Relaxed structures: P2/c InTaO4(110) on Ima2 Ca2Al2O5(010)

2 cells of InTaO4(110) on 1 of Ca2Al2O5(010), with [001] along [001]; the film is strained by +1.1% and −4.7% in the plane and +2.0% along its normal. The learned potential PET-MAD placed the film on the substrate, for up to three pairs of terminations. DFT then relaxed up to 6 Å on each side of the interface, with the rest of the substrate held and the rest of the film rigid, and the same atoms of each slab alone.

The interface (28 Al, 28 Ca, 20 In, 150 O and 20 Ta atoms), relaxed in r2SCAN+rVV10:
246
Lattice="5.2142 0 0 0 14.3772 0 0 0 51.2" pbc="T T F"
O 1.18 7.242 6.84
O 1.181 14.325 6.842
O 0.648 10.782 7.187
O 2.862 2.013 7.586
O 2.862 5.177 7.578
Al 2.284 10.78 7.616
Ca 5.212 1.569 7.714
Ca 5.211 5.621 7.702
Ca 5.213 8.822 7.927
Ca 5.213 12.743 7.926
Al 2.467 0.213 8.006
Al 2.467 6.979 8.005
O 2.881 9.244 8.111
O 2.881 12.314 8.114
Al 2.478 3.597 8.239
O 0.705 3.598 8.588
O 3.99 0.144 9.106
O 3.99 7.039 9.108
O 1.393 0.234 9.414
O 1.393 6.954 9.414
O 3.278 3.597 9.832
Al 5.033 3.596 10.166
O 0.16 9.209 10.276
O 0.159 12.358 10.276
Ca 2.641 8.728 10.425
Ca 2.642 12.837 10.424
Al 0.059 7.196 10.601
Al 0.059 14.366 10.602
Ca 2.648 1.59 10.766
Ca 2.646 5.601 10.767
O 0.1 2.046 10.912
O 0.103 5.143 10.916
Al 5.027 10.783 10.972
O 3.263 10.783 11.317
O 3.935 7.336 11.887
O 3.934 14.229 11.886
O 1.328 7.34 12.002
O 1.328 14.226 12.002
O 0.645 10.783 12.557
Al 2.401 10.783 12.888
O 2.733 2.027 12.994
O 2.733 5.162 12.994
Ca 0.016 1.544 13.161
Ca 0.016 5.645 13.161
Al 2.657 0 13.289
Al 2.657 7.189 13.289
Ca 0.016 8.732 13.418
Ca 0.016 12.834 13.418
O 2.733 9.216 13.585
O 2.733 12.35 13.585
Al 2.401 3.594 13.691
O 0.645 3.594 14.022
O 1.347 0.146 14.624
O 1.347 7.043 14.624
O 3.955 0.146 14.65
O 3.955 7.043 14.65
O 3.252 3.594 15.252
Al 5.008 3.594 15.584
O 0.126 9.216 15.69
O 0.126 12.35 15.69
Ca 2.623 8.732 15.857
Ca 2.623 12.834 15.857
Al 0.05 0 15.985
Al 0.05 7.189 15.985
Ca 2.623 1.544 16.113
Ca 2.623 5.645 16.113
O 0.126 2.027 16.28
O 0.126 5.162 16.28
Al 5.008 10.783 16.386
O 3.252 10.783 16.718
O 1.347 7.335 17.346
O 3.955 7.335 17.32
O 1.347 14.231 17.346
O 3.955 14.231 17.32
O 0.645 10.783 17.948
Al 2.401 10.783 18.279
O 2.733 2.027 18.385
O 2.733 5.162 18.385
Ca 0.016 1.544 18.552
Ca 0.016 5.645 18.552
Al 2.657 0 18.681
Al 2.657 7.189 18.681
Ca 0.016 8.732 18.809
Ca 0.016 12.834 18.809
O 2.733 9.216 18.976
O 2.733 12.35 18.976
Al 2.401 3.594 19.082
O 0.645 3.594 19.413
O 1.344 0.123 19.986
O 3.935 0.108 20.039
O 1.353 7.08 19.995
O 3.942 7.079 20.023
O 3.24 3.594 20.676
Al 5.034 3.59 21.033
O 0.085 9.243 21.126
O 0.119 12.334 21.063
Ca 2.64 8.789 21.232
Ca 2.608 12.792 21.205
Al 0.055 7.153 21.339
Al 0.053 14.365 21.347
Ca 2.644 1.517 21.423
Ca 2.639 5.668 21.414
O 0.067 1.922 21.542
O 0.084 5.251 21.527
Al 4.963 10.815 21.841
O 3.196 10.836 22.189
O 1.366 7.304 22.68
O 3.999 7.251 22.692
O 1.374 14.22 22.669
O 4.013 14.176 22.744
O 0.585 10.832 23.422
O 0.571 3.651 23.634
O 2.933 2.022 23.807
Al 2.332 10.762 23.803
Ca 5.168 1.622 23.902
Al 2.676 7.237 23.91
Al 2.657 14.326 23.927
O 2.781 5.229 24.035
Ca 0.014 5.702 23.994
O 2.945 9.121 24.121
Al 2.182 3.568 24.164
Ca 0.003 8.779 24.274
O 2.668 12.431 24.322
Ca 0.095 12.974 24.392
O 1.42 0.476 25.214
O 1.466 7.453 25.314
O 3.816 7.102 25.497
O 3.742 14.313 25.54
O 2.165 3.379 25.937
O 1.917 10.48 25.854
Ta 2.734 1.554 26.293
In 2.652 5.492 26.346
Ta 2.699 8.784 26.254
In 2.628 12.478 26.416
O 4.433 9.426 26.619
O 4.47 2.168 26.657
O 0.666 5.581 26.904
O 0.645 12.855 26.868
O 1.953 8.381 27.945
O 1.974 1.17 27.952
O 3.561 4.831 28.121
O 3.613 11.959 28.128
In 0.081 2.082 28.544
In 0.081 9.268 28.528
Ta 0.066 5.646 28.637
Ta 0.093 12.852 28.649
O 4.476 0.157 28.839
O 4.468 7.361 28.804
O 1.061 11.047 28.938
O 1.026 3.85 28.986
O 1.7 6.083 29.717
O 1.736 13.266 29.692
O 3.548 2.611 29.753
O 3.562 9.787 29.761
In 2.743 0.674 30.025
Ta 2.682 4.268 30.007
In 2.74 7.843 30.01
Ta 2.695 11.431 30.017
O 4.321 5.214 30.512
O 4.343 12.386 30.495
O 0.895 1.566 30.665
O 0.904 8.775 30.67
O 1.961 4.126 31.725
O 1.961 11.315 31.725
O 3.719 0.515 31.897
O 3.719 7.704 31.897
Ta 0.151 1.441 32.379
In 0.128 5.064 32.376
Ta 0.151 8.63 32.379
In 0.128 12.252 32.376
O 4.545 3.124 32.622
O 4.545 10.312 32.622
O 1.141 6.831 32.671
O 1.141 14.02 32.671
O 1.782 1.831 33.5
O 3.591 5.54 33.55
O 1.782 9.02 33.5
O 3.591 12.729 33.55
Ta 2.767 0.034 33.793
In 2.791 3.601 33.796
Ta 2.767 7.222 33.793
In 2.791 10.79 33.796
O 4.418 0.957 34.272
O 4.418 8.146 34.272
O 0.962 4.539 34.449
O 0.962 11.728 34.449
O 2.028 7.085 35.51
O 2.028 14.274 35.51
O 3.785 3.474 35.682
O 3.785 10.663 35.682
In 0.195 0.834 36.16
Ta 0.218 4.401 36.163
In 0.195 8.023 36.16
Ta 0.218 11.589 36.163
O 4.611 6.083 36.406
O 4.611 13.271 36.406
O 1.207 2.602 36.455
O 1.207 9.79 36.455
O 3.657 1.311 37.334
O 1.849 4.79 37.284
O 3.657 8.5 37.334
O 1.849 11.979 37.284
Ta 2.834 2.993 37.578
In 2.858 6.56 37.58
Ta 2.834 10.181 37.578
In 2.858 13.749 37.58
O 4.485 3.916 38.057
O 4.485 11.105 38.057
O 1.028 0.31 38.233
O 1.028 7.498 38.233
O 2.058 2.855 39.279
O 2.058 10.044 39.279
O 3.866 6.428 39.455
O 3.866 13.617 39.455
Ta 0.288 0.156 39.942
In 0.23 3.79 39.941
Ta 0.288 7.345 39.942
In 0.23 10.979 39.941
O 4.65 1.826 40.178
O 4.65 9.015 40.178
O 1.263 5.542 40.27
O 1.263 12.731 40.27
O 1.928 0.555 41.034
O 1.928 7.744 41.034
O 3.711 4.282 41.082
O 3.711 11.471 41.082
In 2.855 2.365 41.288
In 2.855 9.554 41.288
Ta 2.921 5.979 41.368
Ta 2.921 13.167 41.368
O 4.608 6.846 41.892
O 4.608 14.035 41.892
O 0.979 3.15 42.009
O 0.979 10.339 42.009
O 2.294 5.871 43.082
O 2.294 13.059 43.082
O 3.583 2.444 43.22
O 3.583 9.632 43.22
Ta 0.082 2.871 43.62
Ta 0.082 10.06 43.62
In 0.431 6.478 43.707
In 0.431 13.667 43.707
O 0.641 1.232 44.382
O 0.054 4.574 44.434
O 0.641 8.42 44.382
O 0.054 11.763 44.434

The strained slab of P2/c InTaO4(110) alone (20 In, 80 O and 20 Ta atoms), relaxed in r2SCAN+rVV10:
120
Lattice="5.2142 0 0 0 14.3772 0 0 0 32" pbc="T T F"
O 2.895 7.048 6.528
O 2.895 14.236 6.528
O 2.298 3.202 6.592
O 2.298 10.391 6.591
Ta 2.86 1.56 7.348
In 2.533 5.142 7.253
Ta 2.86 8.749 7.348
In 2.533 12.33 7.253
O 4.572 1.99 7.75
O 4.572 9.178 7.75
O 0.669 5.748 7.886
O 0.669 12.936 7.886
O 1.979 1.278 8.965
O 1.978 8.466 8.965
O 3.566 4.773 9.085
O 3.566 11.962 9.085
Ta 0.042 5.642 9.602
Ta 0.042 12.83 9.602
In 0.098 2.065 9.682
In 0.098 9.254 9.682
O 4.464 0.149 9.885
O 1.033 3.875 9.935
O 4.464 7.338 9.885
O 1.033 11.064 9.935
O 1.692 6.079 10.713
O 1.692 13.267 10.713
O 3.526 2.608 10.806
O 3.525 9.796 10.806
In 2.729 0.646 11.033
Ta 2.668 4.279 11.034
In 2.729 7.834 11.033
Ta 2.668 11.467 11.034
O 4.307 5.196 11.518
O 4.306 12.385 11.518
O 0.9 1.582 11.701
O 0.9 8.771 11.701
O 1.934 4.126 12.748
O 1.934 11.315 12.748
O 3.692 0.516 12.92
O 3.692 7.704 12.92
Ta 0.124 1.442 13.402
In 0.101 5.064 13.398
Ta 0.124 8.63 13.402
In 0.101 12.253 13.398
O 4.518 3.124 13.645
O 4.518 10.313 13.645
O 1.114 6.832 13.694
O 1.114 14.02 13.694
O 1.755 1.832 14.523
O 1.755 9.02 14.523
O 3.564 5.541 14.573
O 3.564 12.729 14.573
Ta 2.74 0.034 14.816
In 2.764 3.602 14.819
Ta 2.74 7.223 14.816
In 2.764 10.79 14.819
O 4.391 0.957 15.295
O 4.391 8.146 15.295
O 0.935 4.54 15.472
O 0.935 11.728 15.472
O 2.001 7.086 16.533
O 2.001 14.274 16.533
O 3.759 3.475 16.705
O 3.759 10.663 16.705
In 0.168 0.835 17.183
Ta 0.191 4.401 17.186
In 0.168 8.023 17.183
Ta 0.191 11.589 17.186
O 4.585 6.083 17.429
O 4.585 13.272 17.429
O 1.18 2.602 17.478
O 1.18 9.791 17.478
O 1.822 4.791 18.307
O 1.822 11.979 18.307
O 3.63 1.311 18.357
O 3.63 8.5 18.357
Ta 2.807 2.993 18.601
In 2.831 6.561 18.603
Ta 2.807 10.182 18.601
In 2.831 13.749 18.603
O 4.458 3.917 19.08
O 4.458 11.105 19.08
O 1.002 0.31 19.256
O 1.002 7.499 19.256
O 2.031 2.856 20.302
O 2.031 10.044 20.302
O 3.839 6.429 20.478
O 3.839 13.617 20.478
Ta 0.262 0.157 20.965
In 0.204 3.791 20.964
Ta 0.262 7.345 20.965
In 0.204 10.979 20.964
O 4.623 1.826 21.201
O 4.623 9.015 21.201
O 1.236 5.543 21.293
O 1.236 12.731 21.293
O 1.901 0.555 22.057
O 3.684 4.283 22.105
O 1.901 7.744 22.057
O 3.684 11.471 22.105
In 2.828 2.366 22.311
In 2.828 9.555 22.311
Ta 2.894 5.979 22.392
Ta 2.894 13.168 22.392
O 4.582 6.846 22.915
O 4.582 14.035 22.915
O 0.952 3.151 23.032
O 0.952 10.339 23.032
O 2.268 5.871 24.105
O 2.268 13.06 24.105
O 3.556 2.444 24.243
O 3.556 9.633 24.243
Ta 0.056 2.872 24.643
Ta 0.056 10.06 24.643
In 0.405 6.479 24.73
In 0.405 13.667 24.73
O 0.614 1.232 25.405
O 0.614 8.421 25.405
O 0.027 4.574 25.457
O 0.027 11.763 25.457
